Relaxed structures: Fm-3m ScSe(100) on Fm-3m K2Se(111)

5 cells of ScSe(100) on 3 of K2Se(111), with [001] along [10-1]; the film is strained by +2.9% and −1.0% in the plane and +0.0% along its normal. The learned potential PET-MAD placed the film on the substrate, for up to three pairs of terminations. DFT then relaxed up to 6 Å on each side of the interface, with the rest of the substrate held and the rest of the film rigid, and the same atoms of each slab alone.

The interface (30 K, 25 Sc and 40 Se atoms), relaxed in r2SCAN+rVV10:
95
Lattice="5.3996 0 0 -2.6998 14.0285 0 0 0 48" pbc="T T F"
K 2.698 1.564 7.097
K -0.002 6.24 7.097
K 2.698 10.916 7.097
Se 0 3.121 8.173
Se 2.7 7.797 8.173
Se 0 12.473 8.173
K 0.006 0.008 9.304
K 2.705 4.685 9.304
K 0.006 9.361 9.304
K 0 3.117 11.492
K 2.7 7.794 11.492
K 0 12.47 11.492
Se 0 0 12.594
Se 2.7 4.676 12.594
Se 0 9.352 12.594
K 2.7 1.559 13.697
K 0 6.235 13.697
K 2.7 10.911 13.697
K 0 0 15.901
K 2.7 4.676 15.901
K 0 9.352 15.901
Se 2.7 1.559 17.003
Se 0 6.235 17.003
Se 2.7 10.911 17.003
K 0 3.117 18.105
K 2.7 7.794 18.105
K 0 12.47 18.105
K 2.7 1.559 20.31
K 0 6.235 20.31
K 2.7 10.911 20.31
Se 0 3.117 21.412
Se 2.7 7.794 21.412
Se 0 12.47 21.412
K 2.7 4.674 22.432
K 0.001 9.356 22.434
K 2.7 14.008 22.504
K 2.705 7.71 24.621
K 0.003 3.122 24.776
K 0.001 12.486 25.066
Se 2.705 4.628 25.623
Se 0.005 9.334 25.598
Se 2.698 13.894 26.659
K 0.009 6.289 26.836
K 2.704 10.571 26.752
K 2.7 1.737 27.036
Sc 2.69 13.868 29.473
Se -0.015 2.705 29.621
Se 2.683 5.63 29.671
Se -0.015 8.277 29.77
Se 2.685 11.098 29.812
Se -0.01 13.974 29.796
Sc -0.014 11.117 30.144
Sc 2.684 2.965 30.24
Sc 2.685 8.322 30.182
Sc -0.018 5.396 30.26
Sc -0.013 2.888 32.429
Sc 2.686 5.353 32.476
Sc -0.016 8.423 32.546
Se 2.688 13.979 32.533
Sc 2.686 11.154 32.568
Sc -0.012 13.842 32.559
Se 2.685 8.295 32.739
Se -0.014 11.135 32.73
Se 2.687 2.61 32.766
Se -0.015 5.639 32.789
Se -0.013 2.724 35.384
Sc 2.687 2.724 35.384
Sc -0.013 5.53 35.384
Se 2.687 5.53 35.384
Se -0.013 8.335 35.384
Sc 2.686 8.335 35.384
Sc -0.013 11.141 35.384
Se 2.686 11.141 35.384
Se -0.013 13.947 35.384
Sc 2.686 13.947 35.384
Se 2.681 2.714 38.029
Se -0.018 5.519 38.029
Se 2.681 8.325 38.029
Se -0.018 11.131 38.029
Se 2.681 13.937 38.029
Sc -0.017 2.714 38.164
Sc 2.683 5.519 38.164
Sc -0.017 8.325 38.164
Sc 2.683 11.131 38.164
Sc -0.017 13.937 38.164
Sc 2.681 2.719 40.591
Sc -0.019 5.524 40.591
Sc 2.681 8.33 40.591
Sc -0.019 11.136 40.591
Sc 2.681 13.941 40.591
Se -0.02 2.717 40.94
Se 2.68 5.523 40.94
Se -0.02 8.329 40.94
Se 2.68 11.135 40.94
Se -0.02 13.94 40.94

The strained slab of Fm-3m ScSe(100) alone (25 Sc and 25 Se atoms), relaxed in r2SCAN+rVV10:
50
Lattice="5.3996 0 0 -2.6998 14.0285 0 0 0 25.6" pbc="T T F"
Se -0.009 2.71 7.15
Se 2.691 5.515 7.149
Se -0.009 8.322 7.15
Se 2.691 11.127 7.15
Se -0.009 13.933 7.149
Sc 2.691 2.71 7.567
Sc -0.009 5.517 7.567
Sc 2.691 8.32 7.567
Sc -0.009 11.129 7.567
Sc 2.691 13.932 7.567
Sc -0.008 2.71 9.942
Sc 2.692 5.517 9.942
Sc -0.008 8.32 9.942
Sc 2.691 11.129 9.942
Sc -0.008 13.933 9.942
Se 2.692 2.711 10.15
Se -0.008 5.515 10.15
Se 2.692 8.323 10.15
Se -0.008 11.127 10.15
Se 2.692 13.934 10.15
Se -0.007 2.717 12.807
Sc 2.693 2.717 12.807
Sc -0.007 5.523 12.807
Se 2.693 5.523 12.807
Se -0.007 8.328 12.807
Sc 2.693 8.328 12.807
Sc -0.007 11.134 12.807
Se 2.693 11.134 12.807
Se -0.007 13.94 12.807
Sc 2.693 13.94 12.807
Se 2.688 2.707 15.452
Se -0.012 5.513 15.452
Se 2.688 8.318 15.452
Se -0.012 11.124 15.452
Se 2.688 13.93 15.452
Sc -0.01 2.707 15.586
Sc 2.689 5.513 15.586
Sc -0.01 8.318 15.586
Sc 2.689 11.124 15.586
Sc -0.01 13.93 15.586
Sc 2.687 2.712 18.014
Sc -0.013 5.518 18.014
Sc 2.687 8.323 18.014
Sc -0.013 11.129 18.014
Sc 2.687 13.935 18.014
Se -0.013 2.711 18.363
Se 2.686 5.516 18.363
Se -0.013 8.322 18.363
Se 2.687 11.128 18.363
Se -0.013 13.933 18.363
